Relaxed structures from a DFT study of these cases:
- a full inhibitor layer of ethanol (bound by EtOH + OH* → C2H5O* + H2O) on amorphous HfO2 with 6.7 OH per nm²
- an inhibitor layer of ethanol (bound by EtOH + OH* → C2H5O* + H2O) on amorphous HfO2 with 6.7 OH per nm²

They can include metastable forms and reference structures, such as a clean host or a free molecule. Learned potentials proposed many of the starting structures, and made any amorphous part.

A slab (H14Hf28O63), relaxed in r2SCAN+rVV10 with the first 49 atoms held:
105
Lattice="11.0452 0 0 -0.3012 10.8186 0 0 0 30" pbc="T T F"
H 3.936 6.808 6
O 4.147 7.473 6.655
H 0.503 1.544 7.021
H 2.618 3.776 7.005
O 1.034 0.885 7.479
O 1.971 3.436 7.627
H 6.892 8.544 7.691
O 1.544 9.102 7.87
O 9.528 8.735 8.066
Hf 3.057 7.979 8.209
H 4.377 10.627 8.22
O 2.018 6.307 8.3
O 4.565 9.685 8.312
O 6.901 8.257 8.61
Hf -0.088 9.996 8.559
O 10.165 4.413 8.75
Hf 2.333 1.742 8.914
O 4.261 1.958 8.916
Hf 1.026 4.792 8.981
H 6.879 6.044 8.958
O 9.872 0.572 9.287
O 6.962 5.309 9.578
O 7.571 2.533 9.751
Hf 8.725 8.243 9.782
O 1.72 0.124 9.932
Hf 5.617 9.168 10.042
O 1.548 3.061 10.13
Hf 8.717 4.309 10.109
O 3.958 7.954 10.117
Hf 5.618 2.347 10.356
O 9.403 6.454 10.389
O 10.53 9.066 10.431
O 5.564 0.263 10.567
Hf 8.797 1.012 10.78
O 7.66 9.826 10.836
O 0.983 5.385 10.872
O 5.046 4.194 10.951
O 6.887 7.56 10.973
O 9.74 2.813 11.216
Hf 6.206 5.764 11.69
O 1.466 8.172 11.661
Hf 0.733 10.249 11.7
Hf -0.152 6.857 11.828
Hf 0.517 3.438 11.92
O 7.726 4.499 11.956
O 4.279 2.079 12.061
O 6.846 1.814 12.203
Hf 3.387 7.977 12.179
O 5.192 9.052 12.168
O 9.957 0.164 12.263
O 0.98 1.477 12.338
O 4.173 6.113 12.328
O 2.797 10.178 12.549
Hf 5.154 0.3 12.634
O 10.298 5.037 12.595
Hf 7.383 8.696 12.745
Hf 4.026 4.006 12.765
O 9.406 8.091 12.791
O 2.09 3.868 13.161
O 6.733 6.884 13.467
O 6.69 10.458 13.488
Hf 7.481 3.125 13.611
O 5.772 4.24 13.609
O 0.451 9.904 13.728
O 0.391 6.87 13.917
Hf 10.79 1.063 13.99
O -0.071 3.154 14.23
O 3.018 8.108 14.24
O 8.86 1.724 14.261
O 4.432 0.152 14.532
Hf 10.225 5.152 14.58
O 8.282 4.697 14.803
Hf 10.158 8.594 14.752
O 7.941 8.762 14.835
Hf 2.248 10.084 14.76
H 5.795 4.867 14.925
O 3.202 5.196 15.014
Hf 7.913 0.127 15.141
O 1.574 1.224 15.069
O 6.564 1.863 15.093
Hf 1.864 3.328 15.164
O 3.903 2.858 15.311
Hf 7.42 6.694 15.378
Hf 1.931 6.8 15.373
O 9.629 10.518 15.392
O 9.461 6.837 15.618
O 0.747 5.049 15.82
O 5.88 5.311 15.843
O 0.995 8.619 15.858
Hf 4.931 1.323 16.089
O 3.117 10.674 16.709
O 6.25 10.701 16.714
Hf 4.189 4.671 16.804
O 6.645 7.641 16.961
H 6.157 9.774 17.005
O 2.352 3.589 17.25
O 2.965 6.46 17.164
H 6.063 7.136 17.548
H 2.516 10.727 17.457
O 5.054 2.802 17.614
H 1.682 4.162 17.64
H 3.17 6.92 17.982
H 5.488 2.807 18.468
O 4.905 5.532 18.494
H 5.616 5.189 19.037
